Relaxed structures: Sr2PtI

The outermost plane of I on both faces of a (010) film of Sr2PtI was replaced by Cl or Br. The film has 16 atoms in its cell. They relaxed, at the in-plane lattice that an earlier step gave it.

A (010) film of Sr2PtI, about 9 Å thick (on the ordered crystal's own axes), relaxed in PBEsol:
16
Lattice="9.1697 -0.0019 0 -1.1249 6.1464 0 0 0 19.7044" pbc="T T F"
I 3.626 1.302 6.367
Sr 7.097 5.131 6.476
Sr 1.674 4.064 6.597
Pt 8.455 2.131 6.781
I 4.325 4.678 8.617
Sr 6.347 1.881 8.692
Sr 1.11 1.014 8.805
Pt -0.348 3.993 8.756
Pt 8.392 2.152 10.948
Sr 6.934 5.131 10.899
Sr 1.698 4.264 11.013
I 3.72 1.466 11.087
Pt -0.41 4.014 12.923
Sr 6.371 2.081 13.107
Sr 0.948 1.014 13.229
I 4.419 4.843 13.338

A (010) film of Sr2PtI, about 9 Å thick (on the ordered crystal's own axes), with Cl for the outermost I, relaxed in PBEsol:
16
Lattice="9.1697 -0.0019 0 -1.1249 6.1464 0 0 0 19.9712" pbc="T T F"
Sr 7.198 5.137 6.601
Sr 1.741 3.85 6.78
Pt 8.461 2.09 6.96
Cl 3.492 1.542 7.202
I 4.376 4.8 8.642
Sr 6.249 1.931 8.791
Pt -0.321 3.947 8.921
Sr 1.165 0.945 8.965
Pt 8.366 2.197 11.05
Sr 6.88 5.199 11.006
Sr 1.796 4.213 11.18
I 3.669 1.345 11.329
Cl 4.553 4.602 12.769
Pt -0.416 4.054 13.012
Sr 6.304 2.294 13.191
Sr 0.847 1.007 13.371

A (010) film of Sr2PtI, about 9 Å thick (on the ordered crystal's own axes), with Br for the outermost I, relaxed in PBEsol:
16
Lattice="9.1697 -0.0019 0 -1.1249 6.1464 0 0 0 19.9712" pbc="T T F"
Sr 7.16 5.13 6.6
Sr 1.729 4.014 6.777
Br 3.51 1.365 6.89
Pt 8.46 2.129 6.927
I 4.367 4.714 8.714
Sr 6.304 1.889 8.791
Sr 1.126 0.994 8.947
Pt -0.322 3.972 8.907
Sr 6.919 5.15 11.024
Pt 8.367 2.173 11.064
Sr 1.741 4.255 11.18
I 3.678 1.43 11.257
Pt -0.415 4.016 13.044
Br 4.535 4.779 13.082
Sr 6.316 2.13 13.194
Sr 0.885 1.014 13.371
